Relaxed structures from a DFT study of gaseous AlMe2(OPh); name: dimethyl(phenoxo)aluminium

They can include metastable forms and fragments. An ion may have rearranged or come apart. Learned potentials proposed many of the starting structures.

The neutral form of AlMe2(OPh) (1 Al, 8 C, 11 H and 1 O atoms, singlet), relaxed in ωB97X-D3(BJ):
21
pbc="F F F"
Al 0.77 -1.541 1.027
C 2.46 -0.633 0.713
H 2.322 0.449 0.555
H 3.169 -0.776 1.545
H 2.951 -1.029 -0.194
C 0.535 -3.215 1.979
H 0.803 -3.103 3.045
H -0.502 -3.582 1.93
H 1.195 -4.002 1.575
C -1.88 1.202 0.129
C -2.126 2.363 -0.602
C -1.395 2.646 -1.759
C -0.412 1.749 -2.18
C -0.159 0.583 -1.456
C -0.889 0.304 -0.293
O -0.67 -0.828 0.423
H -2.447 0.97 1.034
H -2.902 3.057 -0.263
H -1.593 3.558 -2.329
H 0.165 1.954 -3.086
H 0.605 -0.125 -1.792

The cation of AlMe2(OPh) (1 Al, 8 C, 11 H and 1 O atoms, charge +1, doublet), relaxed in ωB97X-D3(BJ):
21
pbc="F F F"
Al 0.495 -1.286 1.772
C 1.364 -0.266 3.149
H 0.703 0.529 3.535
H 1.658 -0.9 4
H 2.273 0.23 2.769
C -0.019 -3.105 1.428
H -1.109 -3.191 1.284
H 0.457 -3.49 0.512
H 0.263 -3.77 2.259
C -1.505 1.162 -0.728
C -1.764 1.931 -1.833
C -0.786 2.062 -2.852
C 0.469 1.406 -2.753
C 0.755 0.631 -1.659
C -0.231 0.487 -0.611
O 0.017 -0.229 0.411
H -2.231 1.036 0.079
H -2.722 2.447 -1.934
H -1.002 2.678 -3.729
H 1.205 1.525 -3.553
H 1.71 0.112 -1.548

The anion of AlMe2(OPh) (1 Al, 8 C, 11 H and 1 O atoms, charge -1, doublet), relaxed in ωB97X-D3(BJ):
21
pbc="F F F"
Al 0.663 -1.236 1.61
C 2.153 -1.712 0.355
H 2.726 -0.849 -0.027
H 2.872 -2.39 0.851
H 1.742 -2.249 -0.524
C -0.232 -2.857 2.363
H 0.463 -3.462 2.974
H -1.099 -2.602 2.998
H -0.6 -3.5 1.539
C -1.843 0.946 -0.859
C -1.895 2.041 -1.72
C -0.779 2.867 -1.902
C 0.392 2.569 -1.195
C 0.457 1.476 -0.331
C -0.663 0.632 -0.143
O -0.65 -0.412 0.663
H -2.714 0.3 -0.715
H -2.824 2.254 -2.261
H -0.821 3.725 -2.579
H 1.278 3.203 -1.317
H 1.374 1.257 0.222

The neutral form of AlMe(OPh) (1 Al, 7 C, 8 H and 1 O atoms, doublet), relaxed in ωB97X-D3(BJ):
17
pbc="F F F"
Al 0.291 -1.907 -1.711
C 1.351 -2.001 -3.359
H 2.408 -1.793 -3.118
H 1.007 -1.217 -4.054
H 1.29 -2.975 -3.866
C 0.033 -0.439 1.434
C -0.426 0.189 2.593
C -0.998 1.461 2.532
C -1.108 2.102 1.295
C -0.654 1.482 0.131
C -0.082 0.205 0.195
O 0.368 -0.376 -0.946
H 0.49 -1.431 1.481
H -0.332 -0.325 3.555
H -1.354 1.951 3.442
H -1.553 3.099 1.234
H -0.733 1.975 -0.841

The cation of AlMe(OPh) (1 Al, 7 C, 8 H and 1 O atoms, charge +1, singlet), relaxed in ωB97X-D3(BJ):
17
pbc="F F F"
Al -0.036 0.286 -1.697
C 1.244 0.567 -3.077
H 2.266 0.581 -2.67
H 1.168 -0.231 -3.833
H 1.055 1.533 -3.574
C -0.386 0.816 0.318
C 0.331 0.915 1.546
C 0.265 -0.127 2.445
C -0.537 -1.259 2.16
C -1.234 -1.402 0.967
C -1.15 -0.364 0.033
O -1.541 -0.47 -1.27
H -0.726 1.76 -0.157
H 0.88 1.83 1.784
H 0.8 -0.07 3.395
H -0.59 -2.065 2.899
H -1.808 -2.3 0.73

The anion of AlMe(OPh) (1 Al, 7 C, 8 H and 1 O atoms, charge -1, singlet), relaxed in ωB97X-D3(BJ):
17
pbc="F F F"
Al -0.169 -1.045 -2.509
C 1.252 -0.29 -3.753
H 2.261 -0.459 -3.324
H 1.128 0.807 -3.857
H 1.232 -0.736 -4.765
C -0.127 -1.085 0.98
C -0.515 -1.009 2.318
C -0.872 0.213 2.898
C -0.836 1.366 2.104
C -0.454 1.301 0.765
C -0.087 0.072 0.167
O 0.299 0.036 -1.096
H 0.146 -2.042 0.528
H -0.54 -1.925 2.919
H -1.175 0.266 3.948
H -1.114 2.334 2.536
H -0.43 2.199 0.141
